Relaxed surfaces of MnNiSi (Pnma)

Miller indices refer to the conventional cell with roughly a = 5.9 Å, b = 3.5 Å, c = 6.8 Å. A slab's termination, or an adsorbate's site, needn't be the most stable one. Unless it was free, the lattice is the bulk crystal's, which may come from another functional.

A (101) slab (8 Mn, 8 Ni and 8 Si atoms, net moment 26.3 μB), relaxed in RPBE:
24
Lattice="3.5868 0 0 0 9.1389 0 0 0 22.1325" pbc="T T F"
Si 0.897 7.004 7.088
Mn 2.69 8.762 7.329
Mn 0.897 4.522 7.604
Ni 2.69 2.453 7.942
Si 0.897 1.119 8.112
Ni 2.69 6.358 8.396
Ni 0.897 8.126 9.192
Si 2.69 4.265 9.347
Ni 0.897 2.878 9.746
Mn 2.69 0.824 10.132
Mn 0.897 5.631 10.418
Si 2.69 7.475 10.458
Si 0.897 1.664 11.674
Mn 2.69 3.508 11.715
Mn 0.897 8.315 12.001
Ni 2.69 6.261 12.387
Si 0.897 4.874 12.786
Ni 2.69 1.013 12.94
Ni 0.897 2.781 13.737
Si 2.69 8.02 14.021
Ni 0.897 6.686 14.191
Mn 2.69 4.617 14.528
Mn 0.897 0.377 14.803
Si 2.69 2.135 15.044

A (101) slab with C added as an adsorbate (1 C, 16 Mn, 16 Ni and 16 Si atoms, net moment 49.9 μB), relaxed in RPBE with the first 24 atoms held:
49
Lattice="7.1737 0 0 0 9.1389 0 0 0 22.1325" pbc="T T F"
Si 0.897 7.004 5.838
Si 4.484 7.004 5.838
Mn 2.69 8.762 6.079
Mn 6.277 8.762 6.079
Mn 0.897 4.522 6.354
Mn 4.484 4.522 6.354
Ni 2.69 2.453 6.692
Ni 6.277 2.453 6.692
Si 0.897 1.119 6.862
Si 4.484 1.119 6.862
Ni 2.69 6.358 7.146
Ni 6.277 6.358 7.146
Ni 0.897 8.126 7.942
Ni 4.484 8.126 7.942
Si 2.69 4.265 8.097
Si 6.277 4.265 8.097
Ni 0.897 2.878 8.496
Ni 4.484 2.878 8.496
Mn 2.69 0.824 8.882
Mn 6.277 0.824 8.882
Mn 0.897 5.631 9.168
Mn 4.484 5.631 9.168
Si 2.69 7.475 9.208
Si 6.277 7.475 9.208
Si 0.897 1.666 10.426
Si 4.484 1.659 10.422
Mn 2.695 3.511 10.466
Mn 6.272 3.511 10.466
Mn 4.484 8.311 10.747
Mn 0.897 8.312 10.759
Ni 2.688 6.255 11.131
Ni 6.279 6.255 11.131
Si 0.897 4.869 11.479
Si 4.484 4.873 11.566
Ni 2.679 1.021 11.69
Ni 6.288 1.021 11.69
Ni 0.897 2.792 12.505
Ni 4.484 2.758 12.47
Si 2.679 8.021 12.741
Si 6.288 8.021 12.741
Ni 4.484 6.713 12.929
Ni 0.897 6.641 13.024
Mn 2.713 4.548 13.294
Mn 6.254 4.548 13.294
Mn 0.897 0.376 13.55
Mn 4.484 0.353 13.521
C 0.897 4.831 13.634
Si 2.725 2.118 13.807
Si 6.242 2.118 13.807

A (101) slab with O added as an adsorbate (16 Mn, 16 Ni, 1 O and 16 Si atoms, net moment 50.9 μB), relaxed in RPBE with the first 24 atoms held:
49
Lattice="7.1737 0 0 0 9.1389 0 0 0 22.1325" pbc="T T F"
Si 0.897 7.004 5.838
Si 4.484 7.004 5.838
Mn 2.69 8.762 6.079
Mn 6.277 8.762 6.079
Mn 0.897 4.522 6.354
Mn 4.484 4.522 6.354
Ni 2.69 2.453 6.692
Ni 6.277 2.453 6.692
Si 0.897 1.119 6.862
Si 4.484 1.119 6.862
Ni 2.69 6.358 7.146
Ni 6.277 6.358 7.146
Ni 0.897 8.126 7.942
Ni 4.484 8.126 7.942
Si 2.69 4.265 8.097
Si 6.277 4.265 8.097
Ni 0.897 2.878 8.496
Ni 4.484 2.878 8.496
Mn 2.69 0.824 8.882
Mn 6.277 0.824 8.882
Mn 0.897 5.631 9.168
Mn 4.484 5.631 9.168
Si 2.69 7.475 9.208
Si 6.277 7.475 9.208
Si 0.897 1.646 10.397
Si 4.484 1.669 10.432
Mn 2.736 3.514 10.47
Mn 6.231 3.514 10.47
Mn 4.484 8.317 10.745
Mn 0.897 8.298 10.779
Ni 2.693 6.258 11.152
Ni 6.274 6.258 11.152
Si 0.897 4.868 11.408
Ni 2.688 1.028 11.674
Ni 6.279 1.028 11.674
Si 4.484 4.896 11.672
Ni 0.897 2.773 12.408
Ni 4.484 2.809 12.522
Si 2.678 8.062 12.734
Si 6.289 8.062 12.734
Ni 4.484 6.764 12.946
Ni 0.897 6.687 12.988
Mn 2.46 4.614 13.406
Mn 6.507 4.614 13.406
Mn 4.484 0.398 13.539
Mn 0.897 0.423 13.562
Si 2.682 2.146 13.779
Si 6.285 2.146 13.779
O 0.897 5.265 14.322

A (101) slab (16 Mn, 16 Ni and 16 Si atoms, net moment 52.6 μB), relaxed in RPBE with the first 24 atoms held:
48
Lattice="7.1737 0 0 0 9.1389 0 0 0 22.1325" pbc="T T F"
Si 0.897 7.004 5.838
Si 4.484 7.004 5.838
Mn 2.69 8.762 6.079
Mn 6.277 8.762 6.079
Mn 0.897 4.522 6.354
Mn 4.484 4.522 6.354
Ni 2.69 2.453 6.692
Ni 6.277 2.453 6.692
Si 0.897 1.119 6.862
Si 4.484 1.119 6.862
Ni 2.69 6.358 7.146
Ni 6.277 6.358 7.146
Ni 0.897 8.126 7.942
Ni 4.484 8.126 7.942
Si 2.69 4.265 8.097
Si 6.277 4.265 8.097
Ni 0.897 2.878 8.496
Ni 4.484 2.878 8.496
Mn 2.69 0.824 8.882
Mn 6.277 0.824 8.882
Mn 0.897 5.631 9.168
Mn 4.484 5.631 9.168
Si 2.69 7.475 9.208
Si 6.277 7.475 9.208
Si 0.897 1.662 10.425
Si 4.484 1.663 10.425
Mn 2.69 3.507 10.465
Mn 6.277 3.507 10.465
Mn 0.897 8.313 10.753
Mn 4.484 8.314 10.751
Ni 2.69 6.26 11.137
Ni 6.277 6.26 11.137
Si 0.897 4.873 11.537
Si 4.484 4.872 11.535
Ni 2.69 1.012 11.69
Ni 6.277 1.012 11.69
Ni 0.897 2.781 12.49
Ni 4.484 2.782 12.49
Si 2.69 8.019 12.771
Si 6.277 8.019 12.771
Ni 0.897 6.684 12.944
Ni 4.484 6.684 12.942
Mn 2.691 4.616 13.28
Mn 6.276 4.616 13.28
Mn 0.897 0.375 13.554
Mn 4.484 0.374 13.555
Si 2.69 2.132 13.795
Si 6.277 2.132 13.795
